Relaxed structures: ScIn2SiS2

In ScIn2SiS2 at 1 GPa, every S atom was replaced by O, Se or Te. Each began in the structure of ScIn2SiS2, and the atoms and the lattice relaxed at 1 GPa within its symmetry.

ScIn2SiS2 (C2/c), at 1 GPa, relaxed in PBEsol (VASP):
{"group": "C2/c", "cell": {"a": 6.651, "b": 12.879, "c": 6.347, "beta": 112.09}, "sites": [["In", "4e", 0, 0.0914, 0.25], ["In", "4e", 0, 0.2622, 0.75], ["S", "8f", 0.2406, 0.4377, 0.0131], ["Sc", "4e", 0, 0.4251, 0.25], ["Si", "4d", 0.25, 0.25, 0.5]]}

ScIn2SiS2 (C2/c), at 1 GPa, relaxed in SOGGA11 (VASP):
{"group": "C2/c", "cell": {"a": 6.706, "b": 12.704, "c": 6.497, "beta": 111.47}, "sites": [["In", "4e", 0, 0.0886, 0.25], ["In", "4e", 0, 0.2559, 0.75], ["S", "8f", 0.2423, 0.4332, 0.0093], ["Sc", "4e", 0, 0.4232, 0.25], ["Si", "4d", 0.25, 0.25, 0.5]]}

ScIn2SiO2 (C2/c), at 1 GPa, relaxed in r2SCAN (VASP):
{"group": "C2/c", "cell": {"a": 6.183, "b": 12.674, "c": 5.938, "beta": 115.09}, "sites": [["In", "4e", 0, 0.0783, 0.25], ["In", "4e", 0, 0.224, 0.75], ["O", "8f", 0.2246, 0.4632, 0.0559], ["Sc", "4e", 0, 0.4502, 0.25], ["Si", "4d", 0.25, 0.25, 0.5]]}

ScIn2SiO2 (C2/c), at 1 GPa, relaxed in PBEsol (VASP):
{"group": "C2/c", "cell": {"a": 6.257, "b": 12.718, "c": 5.874, "beta": 117.08}, "sites": [["In", "4e", 0, 0.0781, 0.25], ["In", "4e", 0, 0.2008, 0.75], ["O", "8f", 0.2197, 0.4591, 0.063], ["Sc", "4e", 0, 0.4526, 0.25], ["Si", "4d", 0.25, 0.25, 0.5]]}

ScIn2SiO2 (C2/c), at 1 GPa, relaxed in SOGGA11 (VASP):
{"group": "C2/c", "cell": {"a": 6.332, "b": 13.012, "c": 6.001, "beta": 115.86}, "sites": [["In", "4e", 0, 0.077, 0.25], ["In", "4e", 0, 0.2261, 0.75], ["O", "8f", 0.2209, 0.4657, 0.0585], ["Sc", "4e", 0, 0.4535, 0.25], ["Si", "4d", 0.25, 0.25, 0.5]]}

ScIn2SiSe2 (C2/c), at 1 GPa, relaxed in r2SCAN (VASP):
{"group": "C2/c", "cell": {"a": 6.893, "b": 12.478, "c": 6.761, "beta": 107.61}, "sites": [["In", "4e", 0, 0.1059, 0.25], ["In", "4e", 0, 0.2579, 0.75], ["Sc", "4e", 0, 0.4085, 0.25], ["Se", "8f", 0.244, 0.4356, 0.0068], ["Si", "4d", 0.25, 0.25, 0.5]]}

ScIn2SiSe2 (C2/c), at 1 GPa, relaxed in PBEsol (VASP):
{"group": "C2/c", "cell": {"a": 6.828, "b": 12.851, "c": 6.592, "beta": 110.74}, "sites": [["In", "4e", 0, 0.0998, 0.25], ["In", "4e", 0, 0.2583, 0.75], ["Sc", "4e", 0, 0.4155, 0.25], ["Se", "8f", 0.2442, 0.4354, 0.0102], ["Si", "4d", 0.25, 0.25, 0.5]]}

ScIn2SiSe2 (C2/c), at 1 GPa, relaxed in SOGGA11 (VASP):
{"group": "C2/c", "cell": {"a": 6.943, "b": 12.413, "c": 6.773, "beta": 108.78}, "sites": [["In", "4e", 0, 0.0985, 0.25], ["In", "4e", 0, 0.2538, 0.75], ["Sc", "4e", 0, 0.4099, 0.25], ["Se", "8f", 0.2455, 0.432, 0.0071], ["Si", "4d", 0.25, 0.25, 0.5]]}

ScIn2SiTe2 (C2/c), at 1 GPa, relaxed in r2SCAN (VASP):
{"group": "C2/c", "cell": {"a": 7.231, "b": 12.829, "c": 7.111, "beta": 107.86}, "sites": [["In", "4e", 0, 0.1162, 0.25], ["In", "4e", 0, 0.255, 0.75], ["Sc", "4e", 0, 0.3904, 0.25], ["Si", "4d", 0.25, 0.25, 0.5], ["Te", "8f", 0.245, 0.4341, 0.0036]]}

ScIn2SiTe2 (C2/c), at 1 GPa, relaxed in PBEsol (VASP):
{"group": "C2/c", "cell": {"a": 7.216, "b": 12.505, "c": 7.041, "beta": 107.2}, "sites": [["In", "4e", 0, 0.1154, 0.25], ["In", "4e", 0, 0.254, 0.75], ["Sc", "4e", 0, 0.3883, 0.25], ["Si", "4d", 0.25, 0.25, 0.5], ["Te", "8f", 0.2434, 0.4367, 0.0029]]}

ScIn2SiTe2 (C2/c), at 1 GPa, relaxed in SOGGA11 (VASP):
{"group": "C2/c", "cell": {"a": 7.286, "b": 12.752, "c": 7.104, "beta": 108.67}, "sites": [["In", "4e", 0, 0.1092, 0.25], ["In", "4e", 0, 0.2525, 0.75], ["Sc", "4e", 0, 0.3926, 0.25], ["Si", "4d", 0.25, 0.25, 0.5], ["Te", "8f", 0.2457, 0.4335, 0.0034]]}
